Relaxed structures from a DFT study of gaseous BMeCl; name: chloro(methyl)boron

They can include metastable forms and fragments. An ion may have rearranged or come apart. Learned potentials proposed many of the starting structures.

The neutral form of BMeCl (1 B, 1 C, 1 Cl and 3 H atoms, doublet), relaxed in ωB97X-D3(BJ):
6
pbc="F F F"
B 0.648 -0.296 0.828
C 0.014 0.306 -0.457
H -0.984 0.71 -0.254
H 0.63 1.068 -0.935
H -0.114 -0.52 -1.17
Cl -0.194 -1.267 1.989

The cation of BMeCl (1 B, 1 C, 1 Cl and 3 H atoms, charge +1, singlet), relaxed in ωB97X-D3(BJ):
6
pbc="F F F"
B 0.101 -0.438 0.79
C -0.063 0.278 -0.501
H -0.999 0.851 -0.495
H 0.777 0.966 -0.656
H -0.092 -0.444 -1.328
Cl 0.276 -1.213 2.19

The anion of BMeCl (1 B, 1 C, 1 Cl and 3 H atoms, charge -1, singlet), relaxed in ωB97X-D3(BJ):
6
pbc="F F F"
B 0.867 -0.102 0.873
C 0.024 0.295 -0.435
H -0.935 0.747 -0.132
H 0.554 0.998 -1.083
H -0.22 -0.609 -1.014
Cl -0.29 -1.33 1.791
